Relaxed point defects in Lu2ZrN2 (P-3m1)

Each is one defect in a periodic cell, named by the atoms that it adds and removes. Nearby atoms may have rearranged, and its site needn't be the most stable one. Unless it was free, the lattice is the bulk crystal's, which may come from another functional.

One N vacancy (Lu24N23Zr12, net moment 1 μB), relaxed in r2SCAN+rVV10:
59
Lattice="6.6458 0 -8.1649 -3.3229 5.7554 -8.1649 3.3229 5.7554 8.1649" pbc="T T T"
Lu 1.639 6.701 -10.776
Lu 5.007 6.702 -10.776
Lu 3.324 3.872 -10.731
N 1.641 4.776 -9.489
N 5.006 4.776 -9.49
Zr 1.67 2.888 -8.166
Zr 4.981 2.887 -8.158
Zr 0.023 5.766 -8.169
Zr 6.625 5.77 -8.169
Zr 6.64 11.503 -8.158
Zr 3.326 5.712 -8.138
Zr 5.021 8.657 -8.138
N 4.989 0.956 -6.84
N 0.009 3.836 -6.844
N 3.324 3.835 -6.84
N 6.641 3.835 -6.84
N -1.661 6.72 -6.84
N 1.658 6.707 -6.836
N 4.992 6.716 -6.836
N 3.318 9.599 -6.836
N 6.647 9.595 -6.84
Lu 3.322 1.915 -5.605
Lu 6.646 1.918 -5.556
Lu -1.658 4.798 -5.605
Lu 1.662 4.793 -5.586
Lu 4.991 4.798 -5.588
Lu -0.002 7.667 -5.588
Lu 3.323 7.674 -5.614
Lu 6.648 7.676 -5.586
Lu 4.979 10.556 -5.588
Lu 1.659 0.954 -2.566
Lu 0.006 3.837 -2.566
Lu 3.353 3.818 -2.566
Lu 6.645 3.863 -2.611
Lu 1.665 6.71 -2.57
Lu 4.986 6.72 -2.57
Lu 8.304 6.72 -2.566
Lu -0.031 9.576 -2.566
Lu 3.317 9.592 -2.57
N 0 1.918 -1.317
N 3.295 1.91 -1.325
N 1.667 4.792 -1.324
N 4.977 4.823 -1.324
N 8.314 4.825 -1.325
N 0.027 7.666 -1.324
N 3.323 7.674 -1.32
N 6.647 7.681 -1.324
N 1.655 10.549 -1.324
Zr 1.671 2.876 0.007
Zr 4.945 2.897 0.027
Zr 3.328 5.743 -0.002
Zr 6.643 5.73 -0.004
Zr 1.648 8.635 -0.002
N 3.32 3.837 1.325
N 1.657 6.723 1.321
N 4.979 6.707 1.321
Lu 1.658 4.798 2.56
Lu 4.981 4.797 2.579
Lu 3.323 7.674 2.562
